Relaxed surfaces of MnSnO3 (R-3)

Miller indices refer to the conventional cell with roughly a = 5.4 Å, c = 14.5 Å. A slab's termination, or an adsorbate's site, needn't be the most stable one. Unless it was free, the lattice is the bulk crystal's, which may come from another functional.

A (0001) slab with OH added as an adsorbate (1 H, 4 Mn, 13 O and 4 Sn atoms, net moment 1 μB), relaxed in r2SCAN+U with the first 6 atoms held:
22
Lattice="5.3772 0 0 -2.6886 4.6568 0 0 0 23.087" pbc="T T F"
Mn 5.369 0.011 6.358
O 1.935 0.066 6.728
O 4.353 1.67 6.725
O 1.759 2.956 6.729
Sn -0.006 3.117 7.712
Sn 2.684 1.563 7.974
O 0.894 1.737 9.012
O -1.652 3.024 9.015
O 0.748 4.586 9.003
Mn -0.004 0.011 9.859
Mn -0.012 3.075 10.744
O 1.618 0.082 11.548
O 4.468 1.311 11.551
O 1.945 3.141 11.595
Sn 2.69 1.509 12.583
Sn 2.684 4.611 12.876
O 3.544 0.063 13.804
O 0.964 1.465 13.828
O 3.622 3.012 13.774
Mn 0.052 3.064 14.508
O 0.943 3.096 16.059
H 1.521 2.335 16.189

A (0001) slab with O added as an adsorbate (4 Mn, 13 O and 4 Sn atoms), relaxed in r2SCAN+U with the first 6 atoms held:
21
Lattice="5.3772 0 0 -2.6886 4.6568 0 0 0 23.087" pbc="T T F"
Mn 5.369 0.011 6.358
O 1.935 0.066 6.728
O 4.353 1.67 6.725
O 1.759 2.956 6.729
Sn -0.006 3.117 7.712
Sn 2.684 1.563 7.974
O 0.894 1.736 9.016
O -1.648 3.021 9.017
O 0.752 4.589 8.995
Mn 5.368 0.005 9.857
Mn 0.01 3.075 10.743
O 1.69 0.098 11.547
O 4.485 1.329 11.595
O 1.973 3.201 11.557
Sn 2.686 1.58 12.588
Sn -2.596 4.626 12.867
O 3.598 0.036 13.776
O 1.026 1.446 13.842
O 3.499 3.002 13.83
Mn -0.05 2.927 14.707
O 0.847 4.624 15.261

A (0001) slab with O added as an adsorbate (4 Mn, 13 O and 4 Sn atoms, net moment 2 μB), relaxed in r2SCAN+U with the first 6 atoms held:
21
Lattice="5.3772 0 0 -2.6886 4.6568 0 0 0 23.087" pbc="T T F"
Mn 5.369 0.011 6.358
O 1.935 0.066 6.728
O 4.353 1.67 6.725
O 1.759 2.956 6.729
Sn -0.006 3.117 7.712
Sn 2.684 1.563 7.974
O 0.893 1.737 9.01
O -1.651 3.026 9.014
O 0.744 4.588 9.008
Mn -0.006 0.012 9.856
Mn -0.024 3.118 10.745
O 1.601 0.132 11.544
O 4.427 1.373 11.569
O 1.95 3.212 11.564
Sn 2.651 1.57 12.585
Sn 5.353 0.026 12.868
O 3.504 0.036 13.784
O 0.94 1.568 13.781
O 3.569 3.077 13.784
Mn -0.045 3.154 14.522
O 0.146 2.817 16.063

A (0001) slab with O2H added as an adsorbate (1 H, 4 Mn, 14 O and 4 Sn atoms, net moment 1 μB), relaxed in r2SCAN+U with the first 6 atoms held:
23
Lattice="5.3772 0 0 -2.6886 4.6568 0 0 0 23.087" pbc="T T F"
Mn 5.369 0.011 6.358
O 1.935 0.066 6.728
O 4.353 1.67 6.725
O 1.759 2.956 6.729
Sn -0.006 3.117 7.712
Sn 2.684 1.563 7.974
O 0.893 1.73 9.007
O -1.652 3.026 9.014
O 0.747 4.588 9.009
Mn -0.003 0.01 9.867
Mn -0.004 3.09 10.734
O 1.632 0.082 11.586
O 4.5 1.351 11.584
O 1.932 3.136 11.587
Sn 2.702 1.517 12.611
Sn 2.682 4.609 12.882
O 3.598 0.105 13.83
O 3.445 3.005 13.843
O 1.034 1.373 13.965
Mn -0.014 3.075 14.46
H 1.519 0.832 15.318
O 1.693 0.59 16.319
O -0.463 4.045 16.392

A (0001) slab with O2H added as an adsorbate (1 H, 4 Mn, 14 O and 4 Sn atoms, net moment 1 μB), relaxed in r2SCAN+U with the first 6 atoms held:
23
Lattice="5.3772 0 0 -2.6886 4.6568 0 0 0 23.087" pbc="T T F"
Mn 5.369 0.011 6.358
O 1.935 0.066 6.728
O 4.353 1.67 6.725
O 1.759 2.956 6.729
Sn -0.006 3.117 7.712
Sn 2.684 1.563 7.974
O 0.892 1.73 9.007
O -1.652 3.026 9.015
O 0.746 4.588 9.009
Mn -0.005 0.01 9.868
Mn -0.005 3.093 10.735
O 1.626 0.086 11.581
O 4.5 1.35 11.578
O 1.933 3.14 11.58
Sn 2.701 1.519 12.6
Sn 2.68 4.609 12.88
O 3.585 0.095 13.817
O 3.455 3.005 13.832
O 1.03 1.38 13.964
Mn -0.017 3.076 14.493
H 1.624 0.836 15.31
O 1.894 0.602 16.285
O -0.384 4.004 16.321

A (0001) slab with O2H added as an adsorbate (1 H, 4 Mn, 14 O and 4 Sn atoms, net moment 1 μB), relaxed in r2SCAN+U with the first 6 atoms held:
23
Lattice="5.3772 0 0 -2.6886 4.6568 0 0 0 23.087" pbc="T T F"
Mn 5.369 0.011 6.358
O 1.935 0.066 6.728
O 4.353 1.67 6.725
O 1.759 2.956 6.729
Sn -0.006 3.117 7.712
Sn 2.684 1.563 7.974
O 0.895 1.736 9.013
O -1.653 3.029 9.009
O 0.745 4.587 9.006
Mn 5.372 0.008 9.854
Mn 0.01 3.099 10.746
O 4.47 1.352 11.542
O 1.649 0.1 11.584
O 1.979 3.178 11.576
Sn 2.703 1.543 12.604
Sn 0.003 0.004 12.861
O 3.604 0.106 13.84
O 0.94 1.577 13.792
O 3.548 3.044 13.814
Mn -0.052 3.069 14.549
O -0.542 3.854 16.15
H 1.287 4.343 16.265
O 0.817 3.503 16.423

A (0001) slab (4 Mn, 12 O and 4 Sn atoms), relaxed in r2SCAN+U with the first 6 atoms held:
20
Lattice="5.3772 0 0 -2.6886 4.6568 0 0 0 23.087" pbc="T T F"
Mn 5.369 0.011 6.358
O 1.935 0.066 6.728
O 4.353 1.67 6.725
O 1.759 2.956 6.729
Sn -0.006 3.117 7.712
Sn 2.684 1.563 7.974
O 0.893 1.732 9.011
O -1.654 3.03 9.011
O 0.749 4.588 9.008
Mn -0.003 0.01 9.88
Mn -0.001 3.108 10.719
O 1.649 0.089 11.588
O 4.479 1.388 11.588
O 1.935 3.188 11.591
Sn 2.689 1.555 12.626
Sn 0.001 0.003 12.888
O 3.614 0.163 13.871
O 1.021 1.45 13.872
O 3.436 3.053 13.87
Mn 0.002 3.108 14.236
